Relaxed surfaces of Ti2VGa (Fm-3m)

Miller indices refer to the conventional cell with roughly a = 6.3 Å. A slab's termination, or an adsorbate's site, needn't be the most stable one. Unless it was free, the lattice is the bulk crystal's, which may come from another functional.

A (110) slab (5 Ga, 10 Ti and 5 V atoms, net moment 6.2 μB), relaxed in r2SCAN:
20
Lattice="4.4521 0 0 0 6.2963 0 0 0 23.6043" pbc="T T F"
Ga 0 0 7.346
V 0 3.148 7.346
Ti 2.226 1.543 7.477
Ti 2.226 4.753 7.477
V 2.226 0 9.569
Ti 0 1.595 9.551
Ti 0 4.702 9.551
Ga 2.226 3.148 9.675
Ga 0 0 11.802
Ti 2.226 1.531 11.802
V 0 3.148 11.802
Ti 2.226 4.765 11.802
Ga 2.226 3.148 13.929
V 2.226 0 14.035
Ti 0 1.595 14.053
Ti 0 4.702 14.053
Ti 2.226 1.543 16.127
Ti 2.226 4.753 16.127
Ga 0 0 16.259
V 0 3.148 16.259

A (100) slab (4 Ga, 8 Ti and 4 V atoms, net moment 5.1 μB), relaxed in r2SCAN with the first 8 atoms held:
16
Lattice="4.4521 0 0 0 4.4521 0 0 0 25.7185" pbc="T T F"
Ti 2.226 0 10.498
Ti 0 2.226 10.498
Ga 0 0 12.072
V 2.226 2.226 12.072
Ti 2.226 0 13.646
Ti 0 2.226 13.646
V 0 0 15.22
Ga 2.226 2.226 15.22
Ti 2.226 0 7.443
Ti 0 2.226 7.443
V 0 0 8.905
Ga 2.226 2.226 8.967
Ti 2.226 0 16.84
Ti 0 2.226 16.84
Ga 0 0 18.298
V 2.226 2.226 18.413

A (210) slab (16 Ga, 32 Ti and 16 V atoms, net moment 18.8 μB), relaxed in r2SCAN:
64
Lattice="6.2963 0 0 0 14.0789 0 0 0 25.9631" pbc="T T F"
Ti 1.535 2.273 7.559
Ti 4.762 2.273 7.559
Ga 0 0.035 8.018
V 3.148 14.069 7.997
Ga 3.148 7.003 8.223
V 0 7.154 8.152
Ti 1.55 4.908 8.704
Ti 4.747 4.908 8.704
Ti 1.551 12.009 8.872
Ti 4.746 12.009 8.872
V 3.148 9.734 9.235
Ga 0 9.796 9.404
V 0 2.824 9.55
Ga 3.148 2.917 9.619
Ti 1.61 0.704 10.09
Ti 4.686 0.704 10.09
Ti 1.577 7.749 10.231
Ti 4.719 7.749 10.231
Ga 0 5.603 10.841
V 3.148 5.579 10.851
V 0 12.686 10.861
Ga 3.148 12.744 10.968
Ti 1.636 10.547 11.455
Ti 4.66 10.547 11.455
Ti 1.545 3.537 11.642
Ti 4.751 3.537 11.642
Ga 0 1.357 12.204
V 3.148 1.378 12.223
V 0 8.502 12.337
Ga 3.148 8.49 12.442
Ti 1.584 6.347 12.947
Ti 4.712 6.347 12.947
Ti 1.564 13.364 13.016
Ti 4.733 13.364 13.016
Ga 0 11.22 13.521
V 3.148 11.208 13.626
V 0 4.254 13.741
Ga 3.148 4.275 13.759
Ti 1.603 2.095 14.321
Ti 4.694 2.095 14.321
Ti 1.512 9.164 14.508
Ti 4.785 9.164 14.508
Ga 0 6.966 14.995
Ga 3.148 0.029 15.122
V 0 0.052 15.112
V 3.148 7.024 15.102
Ti 1.571 11.962 15.732
Ti 4.725 11.962 15.732
Ti 1.538 4.928 15.873
Ti 4.758 4.928 15.873
Ga 0 2.715 16.345
V 3.148 2.807 16.413
Ga 3.148 9.914 16.559
V 0 9.976 16.729
Ti 1.598 7.701 17.092
Ti 4.699 7.701 17.092
Ti 1.599 0.723 17.259
Ti 4.698 0.723 17.259
Ga 0 12.708 17.74
V 3.148 12.556 17.811
Ga 3.148 5.597 17.945
V 0 5.641 17.966
Ti 1.614 3.359 18.404
Ti 4.683 3.359 18.404

A (331) slab (16 Ga, 32 Ti and 16 V atoms, net moment 22.9 μB), relaxed in r2SCAN:
64
Lattice="4.4521 0 0 0 19.4064 0 0 0 26.2557" pbc="T T F"
V 0 3.386 7.588
Ti 2.226 1.49 7.819
Ti 0 11.09 7.944
Ga 0 0.009 8.091
Ga 2.226 9.515 8.14
Ti 2.226 17.95 8.463
V 2.226 6.479 8.604
Ti 0 8.093 8.689
V 0 16.266 8.932
Ti 2.226 14.728 9.037
Ga 2.226 3.691 9.333
Ti 0 5.202 9.501
Ga 0 13.272 9.549
Ti 2.226 11.699 9.716
Ti 0 2.168 9.818
V 2.226 0.532 10.115
V 0 10.136 10.285
Ti 0 18.348 10.55
Ti 2.226 8.512 10.616
Ga 2.226 16.747 10.876
Ti 2.226 5.626 11.325
Ga 0 7.195 11.33
Ti 0 15.252 11.361
V 2.226 13.73 11.504
Ti 2.226 2.602 11.939
V 0 4.136 11.864
Ti 0 12.275 12.114
Ga 2.226 10.713 12.238
Ga 0 1.057 12.363
Ti 2.226 18.902 12.531
Ti 0 9.318 12.869
V 0 17.353 13.091
V 2.226 7.671 13.164
Ti 2.226 15.706 13.387
Ti 0 6.122 13.724
Ga 2.226 4.56 13.893
Ga 0 14.311 14.018
Ti 2.226 12.749 14.141
Ti 0 3.016 14.317
V 2.226 1.482 14.392
V 0 11.294 14.752
Ti 2.226 9.772 14.895
Ga 2.226 17.829 14.926
Ti 0 19.398 14.931
Ga 0 8.277 15.38
Ti 0 16.512 15.64
Ti 2.226 6.676 15.706
V 2.226 14.888 15.971
V 0 5.085 16.14
Ti 2.226 3.45 16.437
Ti 0 13.326 16.54
Ga 2.226 11.752 16.707
Ti 2.226 0.416 16.755
Ga 0 1.926 16.923
Ti 0 10.296 17.219
V 2.226 8.758 17.324
Ti 2.226 16.932 17.567
V 0 18.545 17.652
Ti 0 7.074 17.793
Ga 0 15.509 18.115
Ga 2.226 5.609 18.165
Ti 2.226 13.934 18.312
Ti 0 4.127 18.437
V 2.226 2.232 18.667
